Relaxed surfaces of SbFO2 (C2/c)

Miller indices refer to the conventional cell with roughly a = 9.2 Å, b = 4.9 Å, c = 5.2 Å, beta = 122.0°. A slab's termination, or an adsorbate's site, needn't be the most stable one. Unless it was free, the lattice is the bulk crystal's, which may come from another functional.

A (100) slab (6 F, 12 O and 6 Sb atoms), relaxed in r2SCAN:
24
Lattice="4.8989 0 0 0 5.2522 0 0 0 26.015" pbc="T T F"
F 4.334 1.331 7.192
O 2.724 3.092 8.537
O 2.048 0.459 8.609
Sb 3.686 1.452 8.951
Sb 1.24 4.092 9.215
O 0.301 2.478 9.607
O 4.519 5.056 9.566
F 3.044 1.604 11.044
F 1.956 4.223 11.077
O 0.348 0.746 12.504
O 4.56 3.38 12.501
Sb 3.674 1.746 13.007
Sb 1.225 4.372 13.007
O 2.788 0.113 13.514
O 2.101 2.746 13.511
F 0.493 4.522 14.938
F 4.304 1.889 14.971
O 2.148 1.014 16.408
O 2.83 3.688 16.449
Sb 1.21 4.652 16.8
Sb 3.662 2.041 17.064
O 0.401 3.034 17.406
O 4.624 0.4 17.478
F 3.015 2.162 18.823

A (100) slab (6 F, 12 O and 6 Sb atoms), relaxed in r2SCAN with the first 8 atoms held:
24
Lattice="4.8989 0 0 0 5.2522 0 0 0 24.5545" pbc="T T F"
O 0.346 0.753 11.052
O 4.553 3.379 11.052
Sb 3.674 1.746 11.547
Sb 1.225 4.372 11.547
O 2.796 0.114 12.042
O 2.103 2.74 12.042
F 4.338 1.891 13.503
F 0.561 4.517 13.503
O 2.131 0.401 6.852
O 2.768 3.027 6.852
Sb 3.612 1.446 7.59
Sb 1.286 4.072 7.59
O 0.365 2.397 7.885
O 4.534 5.023 7.885
F 2.958 1.607 9.448
F 1.941 4.234 9.448
O 2.262 0.876 14.785
O 2.637 3.502 14.785
Sb 3.6 2.028 15.589
Sb 1.299 4.654 15.589
O 4.674 0.49 15.958
O 0.225 3.116 15.958
F 2.863 2.139 17.29
F 2.036 4.765 17.29
